Crystal record: La2PtPd (Pmc21)

The starting structure is a guess, made by putting other elements into another crystal's structure, and relaxing or resizing it with learned potentials.

Method
VASP relaxed the cell in r2SCAN, with PBE PAW potentials (Pd, La, Pt), a 520 eV cutoff, Gaussian smearing of 0.1 eV. That geometry also served for the hybrid HSE06 (VASP). A copy was also relaxed with PBEsol (VASP) and the machine-learned potential PET-OMat-S.

Computing times, on virtual CPUs of a shared Intel Xeon server
Method | k-points | One run
r2SCAN (VASP) | 9×7×5 | 2.7 min on 16 CPUs
PBEsol (VASP) | 9×7×5 | 2.9 min on 6 CPUs
OFR2 (VASP) | 9×7×5 | 5.3 min on 4 CPUs
HSE06 (VASP) | 8×6×4 | 60 min on 16 CPUs
PET-OMat-S | n/a | under 1 s on 1 CPU
One run is the wall time to compute the 8-atom cell from scratch, at fixed geometry with those k-points, plus any analysis of its bands, orbitals and charges, which differs between methods. HSE06 (VASP) takes its exact exchange from every second k-point along each axis.

HSE06 tends to make a metal's bands too wide and its moments too large, so a GGA is often nearer to measurement. The density of states is a broadened average over interpolated bands, and can be 20% or more from the value at the Fermi level itself.

Structure
The crystal is orthorhombic (Pmc21). Its primitive cell in fractional coordinates:
a, b, c = 4.647, 5.811, 7.511 Å; α, β, γ = 90°, 90°, 90°
Pd 0 0.4074 0.6456
Pd 0 0.5926 0.1456
La 0 0.1014 0.0053
La 0 0.8986 0.5053
La 0.5 0.392 0.3744
La 0.5 0.608 0.8744
Pt 0.5 0.0945 0.7359
Pt 0.5 0.9055 0.2359

Stability
At 0 K, PET-OMat-S finds no imaginary vibration in a supercell of 64 atoms.

Properties
Property | r2SCAN | HSE06 | PBEsol | PET-OMat-S
Formation energy (eV/atom) | −1.085 | n/a | −0.949 | −1.003
Volume per atom (Å³) | 25.35 | n/a | 24.33 | 25.53
Bulk modulus (GPa) | n/a | n/a | n/a | 76
Density of states at E_F (states/eV per atom) | 0.63 | 0.49 | 0.66 | n/a

It has no band gap in r2SCAN. It has none in HSE06 either. r2SCAN in the program GPAW has no result, as it didn't converge within the allowed steps. PBEsol in the program GPAW has no result, as it didn't converge within the allowed steps.